Relaxed structures: R-3m B6As(10-11) on Fm-3m MgS(100)

3 cells of B6As(10-11) on 6 of MgS(100), with [1-10-1] along [001]; the film is strained by +3.5% and −2.5% in the plane and −0.2% along its normal. The learned potential PET-MAD placed the film on the substrate, for up to three pairs of terminations. DFT then relaxed up to 6 Å on each side of the interface, with the rest of the substrate held and the rest of the film rigid, and the same atoms of each slab alone.

The interface (24 As, 144 B, 42 Mg and 42 S atoms), relaxed in r2SCAN+rVV10:
252
Lattice="3.6629 3.6629 0 -10.9889 10.9889 0 0 0 50.4" pbc="T T F"
S -1.833 5.491 6.952
S 1.83 5.491 6.952
S -5.496 9.153 6.952
S -1.833 9.153 6.952
S -9.159 12.816 6.952
S -5.496 12.816 6.952
Mg -0.003 3.662 7.135
Mg 3.66 3.662 7.135
Mg -3.666 7.325 7.135
Mg -0.003 7.325 7.135
Mg -7.329 10.988 7.135
Mg -3.666 10.988 7.135
Mg 1.831 1.831 9.563
S -0.001 3.66 9.643
Mg -1.832 5.493 9.563
Mg 1.831 5.493 9.563
S -3.664 7.323 9.643
S -0.001 7.323 9.643
Mg -5.495 9.156 9.563
Mg -1.832 9.156 9.563
S -7.327 10.986 9.643
S -3.664 10.986 9.643
Mg -5.495 12.819 9.563
S -7.327 14.649 9.643
Mg 0 0 12.207
S -1.831 1.831 12.207
S 1.831 1.831 12.207
Mg -3.663 3.663 12.207
Mg 0 3.663 12.207
S -5.494 5.494 12.207
S -1.831 5.494 12.207
Mg -7.326 7.326 12.207
Mg -3.663 7.326 12.207
S -9.157 9.157 12.207
S -5.494 9.157 12.207
Mg -7.326 10.989 12.207
S 0 0 14.797
Mg -1.831 1.831 14.797
Mg 1.831 1.831 14.797
S -3.663 3.663 14.797
S 0 3.663 14.797
Mg -5.494 5.494 14.797
Mg -1.831 5.494 14.797
S -7.326 7.326 14.797
S -3.663 7.326 14.797
Mg -9.157 9.157 14.797
Mg -5.494 9.157 14.797
S -7.326 10.989 14.797
Mg 0 0 17.387
S -1.831 1.831 17.387
S 1.831 1.831 17.387
Mg -3.663 3.663 17.387
Mg 0 3.663 17.387
S -5.494 5.494 17.387
S -1.831 5.494 17.387
Mg -7.326 7.326 17.387
Mg -3.663 7.326 17.387
S -9.157 9.157 17.387
S -5.494 9.157 17.387
Mg -7.326 10.989 17.387
Mg -1.828 1.84 19.922
Mg 1.867 1.868 19.919
Mg -5.464 5.5 19.899
Mg -1.84 5.486 19.906
S -3.567 7.261 19.948
S -7.319 7.369 19.861
S -0.052 0.112 20.007
S 0.073 7.24 20.007
Mg -9.123 9.244 19.96
Mg -5.447 9.159 19.971
S -7.336 11.13 19.986
S -0.006 3.665 20.516
S -5.595 5.605 22.275
S -8.936 9.248 22.389
S -5.418 9.158 22.419
Mg -7.293 7.385 22.49
Mg -6.966 11.025 22.637
Mg -3.828 7.378 22.684
Mg 0.045 3.486 23.074
S 2.109 2.313 23.706
S -2.582 5.19 23.7
Mg -0.98 7.596 23.712
Mg -9.864 10.912 23.825
S 0.405 5.58 24.355
As -1.097 2.226 25.109
As -3.031 8.214 25.248
As -6.455 10.869 25.203
B 2.486 2.6 25.671
B -2.456 5.138 25.667
B -4.195 11.227 25.839
B -6.762 13.994 25.828
B -0.726 5.433 25.883
B -5.315 7.848 25.903
B -6.685 9.049 26.215
B -2.757 10.045 26.211
B -1.405 3.868 26.305
B 3.006 4.181 26.263
B -1.999 6.691 26.32
B -7.336 12.408 26.306
B 1.558 3.53 27.08
B -2.98 4.076 27.111
B -3.384 5.904 27.131
B -9.01 12.607 27.092
B -0.004 4.526 27.239
B -4.915 6.868 27.242
B -8.202 8.569 27.195
B -4.217 10.207 27.23
B -10.125 11.335 27.242
B -0.409 6.444 27.253
B -5.237 8.831 27.309
B -6.056 13.2 27.282
B -1.44 3.87 28.042
B 2.942 4.209 28.014
B -1.981 6.62 28.046
B -2.692 9.983 28.048
B -7.484 12.45 28.037
B -6.778 9.094 28.051
B 2.297 2.676 28.48
B -2.612 5.085 28.515
B -7.456 7.601 28.571
B -0.854 5.39 28.748
B -5.749 7.81 28.783
B -6.945 13.975 28.751
As -1.049 2.204 29.094
As -2.296 8.309 29.095
As -7.125 10.774 29.103
As 1.103 2.529 30.094
As -3.809 4.962 30.11
As -5.006 11.086 30.133
B -0.349 5.446 30.444
B -5.232 7.888 30.444
B -10.116 10.33 30.444
B 1.423 5.729 30.689
B -3.461 8.171 30.689
B -8.345 10.613 30.689
B 0.746 4.224 31.154
B -4.138 6.667 31.154
B 0.252 6.94 31.152
B -9.022 9.108 31.154
B -4.632 9.382 31.152
B -9.516 11.824 31.152
B -0.83 4.417 31.944
B -5.714 6.859 31.944
B -6.935 12.964 31.944
B 0.024 0.183 31.951
B -1.197 6.287 31.951
B -6.081 8.729 31.951
B -1.877 3.072 32.093
B 2.151 4.867 32.09
B -2.733 7.309 32.09
B -3.098 9.177 32.093
B -7.617 9.751 32.09
B -7.982 11.619 32.093
B 0.702 4.215 32.886
B -4.182 6.657 32.886
B 0.21 6.931 32.887
B -9.066 9.099 32.886
B -4.674 9.373 32.887
B -9.558 11.815 32.887
B -0.469 5.425 33.35
B -5.353 7.867 33.35
B -10.237 10.309 33.35
B 1.303 5.708 33.596
B -3.581 8.15 33.596
B -8.465 10.592 33.596
As 1.086 2.523 33.925
As -3.798 4.965 33.925
As -5.019 11.069 33.925
As -1.655 5.275 34.951
As -6.539 7.717 34.951
As -7.76 13.822 34.951
B -1.872 2.089 35.281
B -3.093 8.194 35.281
B -7.977 10.636 35.281
B -0.101 2.372 35.526
B -1.322 8.477 35.526
B -6.206 10.919 35.526
B -0.778 0.867 35.991
B -1.272 3.583 35.989
B -1.999 6.972 35.991
B -6.883 9.414 35.991
B -2.493 9.688 35.989
B -7.377 12.13 35.989
B -2.721 2.93 36.788
B 1.309 4.722 36.781
B -3.575 7.164 36.781
B -3.942 9.035 36.788
B -8.459 9.606 36.781
B -8.826 11.477 36.788
B 0.627 1.51 36.927
B 0.262 3.378 36.93
B -4.622 5.82 36.93
B -0.594 7.615 36.927
B -5.478 10.057 36.927
B -5.843 11.925 36.93
B -0.821 0.858 37.723
B -1.314 3.574 37.724
B -2.042 6.963 37.723
B -6.926 9.405 37.723
B -2.535 9.679 37.724
B -7.419 12.121 37.724
B -1.993 2.068 38.187
B -3.214 8.173 38.187
B -8.098 10.615 38.187
B -0.221 2.351 38.433
B -1.442 8.456 38.433
B -6.326 10.897 38.433
As -1.659 5.27 38.762
As -6.543 7.712 38.762
As -7.764 13.817 38.762
As 0.482 5.582 39.765
As -4.402 8.024 39.765
As -9.286 10.466 39.765
B 0.286 2.4 40.14
B -4.598 4.842 40.14
B -5.819 10.947 40.14
B 2.032 2.678 40.36
B -2.852 5.12 40.36
B -4.073 11.225 40.36
B -3.501 3.59 40.821
B 0.864 3.922 40.826
B -4.02 6.364 40.826
B -4.722 9.694 40.821
B -9.606 12.136 40.821
B -5.241 12.469 40.826
B -0.186 1.374 41.627
B -1.407 7.479 41.627
B -6.291 9.921 41.627
B -0.565 3.257 41.656
B 2.406 3.748 41.717
B -2.086 4.2 41.73
B -5.449 5.699 41.656
B -2.478 6.189 41.717
B -7.362 8.631 41.717
B -3.307 10.306 41.73
B -6.67 11.804 41.656
B -8.191 12.747 41.73
B 0.842 3.988 42.595
B -4.042 6.43 42.595
B 0.138 7.177 42.588
B -4.746 9.619 42.588
B -9.63 12.061 42.588
B -5.263 12.535 42.595
B 0.309 2.398 42.928
B -4.575 4.84 42.928
B -5.796 10.945 42.928
B 1.952 2.667 43.008
B -2.932 5.109 43.008
B -4.153 11.214 43.008
As 0.273 5.539 43.842
As -4.611 7.981 43.842
As -9.494 10.423 43.842

The strained slab of R-3m B6As(10-11) alone (24 As and 144 B atoms), relaxed in r2SCAN+rVV10:
168
Lattice="3.6629 3.6629 0 -10.9889 10.9889 0 0 0 32" pbc="T T F"
As -1.783 2.292 6.639
As -6.399 11.002 6.576
As -1.399 8.537 6.653
B -2.863 5.247 7.407
B -0.29 5.574 7.436
B -7.46 7.716 7.377
B 2.526 2.785 7.492
B -6.872 14.126 7.521
B -5.719 7.985 7.563
B -0.7 0.717 7.792
B -1.453 4.061 7.767
B -6.107 6.395 7.814
B -1.679 6.756 7.773
B -6.671 9.332 7.837
B -7.301 12.512 7.821
B 1.581 3.638 8.727
B -3.222 6.268 8.738
B -8.103 8.698 8.743
B -4.026 10.281 8.728
B -8.951 12.709 8.713
B -2.9 4.234 8.804
B 0.055 4.586 8.791
B -4.748 7.205 8.827
B -5.132 9.009 8.836
B -10.071 11.478 8.795
B -5.978 13.289 8.823
B -0.253 6.527 8.882
B -0.659 0.693 9.591
B -1.377 4.03 9.603
B -6.166 6.469 9.612
B -1.798 6.798 9.605
B -6.692 9.259 9.631
B -7.399 12.559 9.607
B 2.397 2.795 10.085
B -2.483 5.311 10.132
B -7.347 7.722 10.087
B -0.763 5.515 10.345
B -5.62 7.998 10.33
B -6.858 14.103 10.299
As -0.971 2.369 10.654
As -2.127 8.465 10.675
As -7.008 10.917 10.691
As 1.189 2.672 11.675
As -3.672 5.132 11.704
As -4.868 11.234 11.689
B -0.233 5.598 12.015
B -5.117 8.04 12.015
B -10.001 10.482 12.015
B -2.124 2.218 12.259
B -3.345 8.323 12.259
B -8.229 10.765 12.259
B -3.295 3.429 12.723
B 0.862 4.377 12.724
B -4.022 6.819 12.724
B -8.906 9.261 12.724
B -4.516 9.534 12.723
B -9.4 11.976 12.723
B 0.139 0.335 13.522
B -0.714 4.569 13.515
B -1.082 6.439 13.522
B -5.598 7.011 13.515
B -5.965 8.882 13.522
B -6.819 13.116 13.515
B -1.762 3.224 13.663
B 2.267 5.019 13.661
B -2.617 7.461 13.661
B -2.983 9.329 13.663
B -7.501 9.903 13.661
B -7.867 11.771 13.663
B -3.337 3.42 14.457
B 0.818 4.367 14.457
B -4.066 6.809 14.457
B -8.95 9.251 14.457
B -4.558 9.525 14.457
B -9.442 11.967 14.457
B -0.353 5.577 14.92
B -5.237 8.019 14.92
B -10.121 10.461 14.92
B 1.418 5.86 15.166
B -3.465 8.302 15.166
B -8.349 10.744 15.166
As 1.202 2.675 15.495
As -3.682 5.117 15.495
As -4.903 11.222 15.495
As -1.54 5.427 16.521
As -6.423 7.869 16.521
As -7.644 13.974 16.521
B -1.757 2.241 16.852
B -2.978 8.346 16.852
B -7.861 10.788 16.852
B 0.015 2.524 17.096
B -4.869 4.966 17.096
B -6.09 11.071 17.096
B -0.662 1.019 17.562
B -1.156 3.735 17.56
B -6.04 6.177 17.56
B -1.883 7.124 17.562
B -6.767 9.566 17.562
B -7.261 12.282 17.56
B -2.605 3.082 18.359
B 1.425 4.874 18.352
B -3.459 7.316 18.352
B -3.826 9.187 18.359
B -8.343 9.758 18.352
B -8.71 11.629 18.359
B 0.743 1.662 18.498
B 0.377 3.53 18.5
B -4.506 5.972 18.5
B -0.478 7.767 18.498
B -5.362 10.209 18.498
B -5.727 12.077 18.5
B -0.706 1.01 19.294
B -1.198 3.726 19.294
B -6.082 6.168 19.294
B -1.927 7.115 19.294
B -6.811 9.557 19.294
B -7.303 12.273 19.294
B -1.877 2.22 19.758
B -3.098 8.325 19.758
B -7.982 10.767 19.758
B -0.105 2.503 20.003
B -1.326 8.607 20.003
B -6.21 11.049 20.003
As -1.543 5.422 20.333
As -6.427 7.864 20.333
As -7.648 13.969 20.333
As 0.598 5.734 21.336
As -4.286 8.176 21.336
As -9.17 10.618 21.336
B 0.402 2.552 21.71
B -4.482 4.994 21.71
B -5.703 11.099 21.71
B 2.148 2.83 21.931
B -2.736 5.272 21.931
B -7.62 7.714 21.931
B -3.385 3.741 22.392
B 0.98 4.074 22.397
B -3.904 6.516 22.397
B -8.788 8.959 22.397
B -4.606 9.846 22.392
B -9.49 12.288 22.392
B -0.07 1.526 23.198
B -0.449 3.409 23.227
B -5.333 5.851 23.227
B -1.292 7.631 23.198
B -6.175 10.073 23.198
B -6.554 11.956 23.227
B 2.522 3.9 23.287
B -1.97 4.352 23.3
B -2.362 6.341 23.287
B -7.246 8.783 23.287
B -3.191 10.457 23.3
B -8.075 12.899 23.3
B -3.409 3.666 24.159
B 0.957 4.14 24.166
B -3.926 6.582 24.166
B -8.81 9.024 24.166
B -4.63 9.771 24.159
B -9.514 12.213 24.159
B 0.425 2.55 24.498
B -4.459 4.992 24.498
B -5.68 11.097 24.498
B 2.067 2.819 24.579
B -2.817 5.261 24.579
B -7.7 7.703 24.579
As 0.389 5.691 25.413
As -4.495 8.133 25.413
As -9.379 10.575 25.413
